Relaxed structures from a DFT study of AlI adsorbed on Al/Ni-terminated NiAl(110) precovered with 7.5 Cl per nm²

They can include metastable forms and reference structures, such as a clean host or a free molecule. Learned potentials proposed many of the starting structures, and made any amorphous part.

A slab (Al33Cl7INi32), relaxed in rev-vdW-DF2 with the first 32 atoms held:
73
Lattice="9.9787 0 0 -3.3262 9.408 0 0 0 22.5" pbc="T T F"
Ni 0 0 6
Al 2.495 0 6
Ni 4.989 0 6
Al 7.484 0 6
Al -0.832 2.352 6
Ni 1.663 2.352 6
Al 4.158 2.352 6
Ni 6.652 2.352 6
Ni -1.663 4.704 6
Al 0.832 4.704 6
Ni 3.326 4.704 6
Al 5.821 4.704 6
Al -2.495 7.056 6
Ni 0 7.056 6
Al 2.495 7.056 6
Ni 4.989 7.056 6
Al 0.832 1.176 8.037
Ni 3.326 1.176 8.037
Al 5.821 1.176 8.037
Ni 8.316 1.176 8.037
Ni 0 3.528 8.037
Al 2.495 3.528 8.037
Ni 4.989 3.528 8.037
Al 7.484 3.528 8.037
Al -0.832 5.88 8.037
Ni 1.663 5.88 8.037
Al 4.158 5.88 8.037
Ni 6.653 5.88 8.037
Ni -1.663 8.232 8.037
Al 0.832 8.232 8.037
Ni 3.326 8.232 8.037
Al 5.821 8.232 8.037
Al 2.477 0.017 9.991
Al 4.162 2.346 10.015
Al 9.135 2.377 10.023
Al 0.813 4.703 10.004
Al 2.48 7.047 9.996
Al 4.156 9.402 10.027
Ni 0.009 0.028 10.115
Ni 4.964 0 10.092
Ni 1.657 2.392 10.088
Ni 6.67 2.352 10.127
Ni -1.661 4.739 10.118
Ni 3.332 4.678 10.098
Al 5.828 4.708 10.055
Ni -0.036 7.048 10.09
Ni 4.969 7.043 10.129
Al 7.468 7.067 10.056
Ni 3.304 1.191 11.89
Ni 8.293 1.202 11.921
Ni 4.915 3.503 11.925
Ni 1.625 5.847 11.88
Ni 3.297 8.158 11.89
Ni -1.629 8.274 11.942
Ni 0.001 3.599 12.002
Ni 6.706 5.878 11.995
Al 0.764 1.307 12.118
Al 0.833 8.201 12.087
Al 5.837 8.21 12.13
Al 5.793 1.163 12.155
Al 7.534 3.531 12.188
Al 4.119 5.871 12.176
Al 2.48 3.562 12.279
Al -0.845 5.919 12.324
Cl 2.038 0.34 13.824
Cl 8.703 0.08 13.962
Cl 6.014 2.815 13.964
Cl 5.502 6.07 14.034
Cl 2.114 8.737 13.979
Al 0.228 3.909 14.326
Cl 2.488 3.858 14.709
Cl -0.436 6.084 14.71
I -0.756 2.736 16.325

A slab (Al33Cl7INi32), relaxed in rev-vdW-DF2 with the first 32 atoms held:
73
Lattice="9.9787 0 0 -3.3262 9.408 0 0 0 22.5" pbc="T T F"
Ni 0 0 6
Al 2.495 0 6
Ni 4.989 0 6
Al 7.484 0 6
Al -0.832 2.352 6
Ni 1.663 2.352 6
Al 4.158 2.352 6
Ni 6.652 2.352 6
Ni -1.663 4.704 6
Al 0.832 4.704 6
Ni 3.326 4.704 6
Al 5.821 4.704 6
Al -2.495 7.056 6
Ni 0 7.056 6
Al 2.495 7.056 6
Ni 4.989 7.056 6
Al 0.832 1.176 8.037
Ni 3.326 1.176 8.037
Al 5.821 1.176 8.037
Ni 8.316 1.176 8.037
Ni 0 3.528 8.037
Al 2.495 3.528 8.037
Ni 4.989 3.528 8.037
Al 7.484 3.528 8.037
Al -0.832 5.88 8.037
Ni 1.663 5.88 8.037
Al 4.158 5.88 8.037
Ni 6.653 5.88 8.037
Ni -1.663 8.232 8.037
Al 0.832 8.232 8.037
Ni 3.326 8.232 8.037
Al 5.821 8.232 8.037
Al 2.491 0.005 9.998
Al -0.822 2.35 10.013
Al 4.158 2.36 10.019
Al 0.827 4.707 10.032
Al 5.821 4.712 10.049
Al 2.487 7.062 10.017
Al 7.479 7.053 9.993
Al 4.154 9.406 10.028
Ni 4.989 0.01 10.107
Ni 1.672 2.374 10.12
Ni 6.67 2.368 10.13
Ni 8.31 4.691 10.103
Ni 0.002 7.038 10.082
Ni 4.974 7.047 10.104
Ni 6.63 9.404 10.079
Ni 3.323 4.717 10.158
Ni 3.281 1.128 11.919
Ni 8.286 1.243 11.919
Ni -0.093 3.549 11.919
Ni 5.023 3.537 11.937
Ni 1.736 5.871 11.931
Ni -1.664 8.241 11.869
Ni 3.358 8.166 11.918
Ni 6.683 5.925 11.988
Al 5.834 1.163 12.123
Al -0.879 5.902 12.15
Al 5.848 8.195 12.147
Al 0.842 1.138 12.15
Al 2.467 3.533 12.191
Al 0.782 8.244 12.155
Al 7.46 3.57 12.33
Al 4.204 5.88 12.319
Cl 4.045 2.442 13.811
Cl 9.15 0.352 13.933
Cl 0.622 6.432 13.933
Cl 0.913 3.12 13.964
Cl 2.573 9.091 13.953
Al 6.564 5.759 14.318
Cl 7.296 3.629 14.77
Cl 4.31 5.796 14.76
I -2.387 7.191 16.122

A slab (Al33Cl7INi32), relaxed in rev-vdW-DF2 with the first 32 atoms held:
73
Lattice="9.9787 0 0 -3.3262 9.408 0 0 0 22.5" pbc="T T F"
Ni 0 0 6
Al 2.495 0 6
Ni 4.989 0 6
Al 7.484 0 6
Al -0.832 2.352 6
Ni 1.663 2.352 6
Al 4.158 2.352 6
Ni 6.652 2.352 6
Ni -1.663 4.704 6
Al 0.832 4.704 6
Ni 3.326 4.704 6
Al 5.821 4.704 6
Al -2.495 7.056 6
Ni 0 7.056 6
Al 2.495 7.056 6
Ni 4.989 7.056 6
Al 0.832 1.176 8.037
Ni 3.326 1.176 8.037
Al 5.821 1.176 8.037
Ni 8.316 1.176 8.037
Ni 0 3.528 8.037
Al 2.495 3.528 8.037
Ni 4.989 3.528 8.037
Al 7.484 3.528 8.037
Al -0.832 5.88 8.037
Ni 1.663 5.88 8.037
Al 4.158 5.88 8.037
Ni 6.653 5.88 8.037
Ni -1.663 8.232 8.037
Al 0.832 8.232 8.037
Ni 3.326 8.232 8.037
Al 5.821 8.232 8.037
Al 2.499 0 9.998
Al -0.824 2.348 10.017
Al 4.163 2.357 10.019
Al 0.83 4.701 10.029
Al 5.827 4.708 10.048
Al 2.488 7.065 10.014
Al 7.481 7.051 9.993
Al 4.16 9.406 10.032
Ni 5.004 0.017 10.118
Ni 1.672 2.359 10.109
Ni 3.333 4.726 10.134
Ni 8.312 4.687 10.104
Ni 0.002 7.034 10.078
Ni 4.977 7.047 10.103
Ni 6.633 9.404 10.081
Ni 6.665 2.356 10.154
Ni 3.292 1.119 11.92
Ni 8.282 1.243 11.93
Ni -0.076 3.54 11.92
Ni 4.991 3.561 11.938
Ni 1.734 5.875 11.92
Ni -1.658 8.235 11.867
Ni 3.375 8.155 11.92
Ni 6.682 5.923 11.988
Al 2.477 3.535 12.135
Al -0.878 5.895 12.147
Al 0.789 8.231 12.15
Al 5.855 8.194 12.15
Al 0.855 1.134 12.153
Al 5.832 1.156 12.184
Al 7.467 3.571 12.321
Al 4.203 5.874 12.328
Cl 4.241 2.297 13.811
Cl 9.186 0.378 13.933
Cl 0.61 6.409 13.932
Cl 1.039 3.117 13.956
Cl 2.635 8.982 13.964
Al 6.564 5.753 14.318
Cl 7.344 3.638 14.761
Cl 4.311 5.741 14.767
I -2.406 7.198 16.124

A slab (Al33Cl7INi32), relaxed in rev-vdW-DF2 with the first 32 atoms held:
73
Lattice="9.9787 0 0 -3.3262 9.408 0 0 0 22.5" pbc="T T F"
Ni 0 0 6
Al 2.495 0 6
Ni 4.989 0 6
Al 7.484 0 6
Al -0.832 2.352 6
Ni 1.663 2.352 6
Al 4.158 2.352 6
Ni 6.652 2.352 6
Ni -1.663 4.704 6
Al 0.832 4.704 6
Ni 3.326 4.704 6
Al 5.821 4.704 6
Al -2.495 7.056 6
Ni 0 7.056 6
Al 2.495 7.056 6
Ni 4.989 7.056 6
Al 0.832 1.176 8.037
Ni 3.326 1.176 8.037
Al 5.821 1.176 8.037
Ni 8.316 1.176 8.037
Ni 0 3.528 8.037
Al 2.495 3.528 8.037
Ni 4.989 3.528 8.037
Al 7.484 3.528 8.037
Al -0.832 5.88 8.037
Ni 1.663 5.88 8.037
Al 4.158 5.88 8.037
Ni 6.653 5.88 8.037
Ni -1.663 8.232 8.037
Al 0.832 8.232 8.037
Ni 3.326 8.232 8.037
Al 5.821 8.232 8.037
Al 2.518 0.018 10.046
Al 7.488 0.003 10.045
Al 4.143 2.337 10.035
Al -0.829 2.359 9.985
Al 0.819 4.727 10.018
Ni 3.331 4.729 10.04
Al 5.801 4.686 10.012
Al 7.472 7.058 10.02
Ni 9.967 0.008 10.1
Ni 6.631 2.332 10.09
Ni 1.676 2.354 10.074
Ni 8.299 4.69 10.1
Ni 4.972 7.046 10.13
Ni -0.019 7.085 10.132
Al 2.477 7.064 10.054
Ni 5.011 0.026 10.159
Ni 8.329 1.253 11.919
Ni 0.003 3.538 11.893
Ni 6.575 5.871 11.875
Ni -1.654 8.227 11.918
Ni 4.905 3.494 11.986
Ni 1.629 5.839 11.963
Ni 3.285 8.285 11.958
Al 0.887 1.164 12.071
Ni 3.338 1.226 12.08
Al 2.479 3.6 12.066
Al 7.384 3.558 12.109
Al 4.144 5.819 12.215
Al -0.848 5.858 12.169
Al 5.776 8.244 12.169
Al 0.801 8.27 12.183
Al 5.883 1.192 12.286
Cl -0.397 2.083 13.797
Cl 7.732 5.027 13.986
Cl 0.751 6.851 14.038
Cl 4.002 7.368 13.985
Cl -2.736 8.343 13.977
Al 4.572 2.897 14.258
Cl 2.867 1.422 14.477
Cl 6.17 1.314 14.7
I 4.459 4.429 16.245

A slab (Al33Cl7INi32), relaxed in rev-vdW-DF2 with the first 32 atoms held:
73
Lattice="9.9787 0 0 -3.3262 9.408 0 0 0 22.5" pbc="T T F"
Ni 0 0 6
Al 2.495 0 6
Ni 4.989 0 6
Al 7.484 0 6
Al -0.832 2.352 6
Ni 1.663 2.352 6
Al 4.158 2.352 6
Ni 6.652 2.352 6
Ni -1.663 4.704 6
Al 0.832 4.704 6
Ni 3.326 4.704 6
Al 5.821 4.704 6
Al -2.495 7.056 6
Ni 0 7.056 6
Al 2.495 7.056 6
Ni 4.989 7.056 6
Al 0.832 1.176 8.037
Ni 3.326 1.176 8.037
Al 5.821 1.176 8.037
Ni 8.316 1.176 8.037
Ni 0 3.528 8.037
Al 2.495 3.528 8.037
Ni 4.989 3.528 8.037
Al 7.484 3.528 8.037
Al -0.832 5.88 8.037
Ni 1.663 5.88 8.037
Al 4.158 5.88 8.037
Ni 6.653 5.88 8.037
Ni -1.663 8.232 8.037
Al 0.832 8.232 8.037
Ni 3.326 8.232 8.037
Al 5.821 8.232 8.037
Ni 4.983 0 10.049
Al 9.15 2.33 10.029
Al 4.151 2.378 9.999
Al 0.813 4.703 10.049
Al 5.826 4.717 10.034
Al -2.471 7.046 10.025
Al -0.82 9.39 10.025
Al 4.164 9.393 9.993
Ni 1.661 2.338 10.107
Ni 6.679 2.385 10.067
Ni 3.33 4.738 10.119
Ni 8.313 4.679 10.138
Al 2.505 7.052 10.058
Ni 5.006 7.059 10.109
Ni 6.645 9.378 10.123
Ni -0.001 7.041 10.156
Ni 3.359 1.195 11.904
Ni 8.216 1.167 11.92
Ni 5.04 3.547 11.918
Al 5.81 1.198 11.981
Ni -0.067 3.466 11.956
Ni 1.697 5.862 11.999
Ni 6.664 5.874 11.996
Ni -1.663 8.224 11.976
Ni 3.343 8.262 11.959
Al 0.835 1.131 12.093
Al 2.463 3.562 12.067
Al 0.939 8.22 12.123
Al -0.889 5.852 12.203
Al 5.914 8.149 12.161
Al 7.444 3.536 12.326
Al 4.172 5.896 12.268
Cl 3.71 2.771 13.827
Cl -0.379 8.841 13.887
Cl 4.674 9.152 13.853
Cl 0.408 2.248 14.012
Cl 0.52 5.702 14.03
Al 6.484 5.709 14.327
Cl 4.227 5.844 14.703
Cl 7.172 3.552 14.752
I 7.409 7.05 16.247
